Relaxed structures: Hf2Se3

In Hf2Se3, a fraction x of the Hf atoms was replaced by Zr. Every composition used one cell of 10 atoms with 4 of these sites, and the atoms and the lattice relaxed.

Hf2Se3 (R-3), relaxed in PBEsol (VASP):
{"group": "R-3", "cell": {"a": 6.332, "c": 18.966}, "sites": [["Hf", "3a", 0, 0, 0], ["Hf", "3b", 0, 0, 0.5], ["Hf", "6c", 0, 0, 0.1646], ["Se", "18f", 0.0001, 0.3433, 0.0795]]}

Hf3ZrSe6 (R-3), relaxed in PBEsol (VASP):
{"group": "R-3", "cell": {"a": 6.36, "c": 19.087}, "sites": [["Hf", "3b", 0, 0, 0.5], ["Hf", "6c", 0, 0, 0.1638], ["Se", "18f", 0.0006, 0.6559, 0.9192], ["Zr", "3a", 0, 0, 0]]}

HfZrSe3 (R-3), relaxed in r2SCAN (VASP) (doubtful):
{"group": "R-3", "cell": {"a": 6.514, "c": 19.147}, "sites": [["Hf", "6c", 0, 0, 0.164], ["Se", "18f", 0.0037, 0.6626, 0.9178], ["Zr", "3a", 0, 0, 0], ["Zr", "3b", 0, 0, 0.5]]}

HfZrSe3 (R-3), relaxed in PBEsol (VASP):
{"group": "R-3", "cell": {"a": 6.361, "c": 19.237}, "sites": [["Hf", "6c", 0, 0, 0.164], ["Se", "18f", 0.0041, 0.6599, 0.9194], ["Zr", "3a", 0, 0, 0], ["Zr", "3b", 0, 0, 0.5]]}

HfZr3Se6 (R3), relaxed in PBEsol (VASP):
{"group": "R3", "cell": {"a": 6.375, "c": 19.244}, "sites": [["Hf", "3a", 0, 0, 0.1643], ["Se", "9b", 0, 0.3399, 0.0802], ["Se", "9b", 0.0042, 0.6568, 0.92], ["Zr", "3a", 0, 0, 0.5003], ["Zr", "3a", 0, 0, 0.8356], ["Zr", "3a", 0, 0, 0.999]]}

Zr2Se3 (R-3), relaxed in PBEsol (VASP):
{"group": "R-3", "cell": {"a": 6.383, "c": 19.279}, "sites": [["Se", "18f", 0.0001, 0.343, 0.9204], ["Zr", "3a", 0, 0, 0], ["Zr", "3b", 0, 0, 0.5], ["Zr", "6c", 0, 0, 0.1646]]}
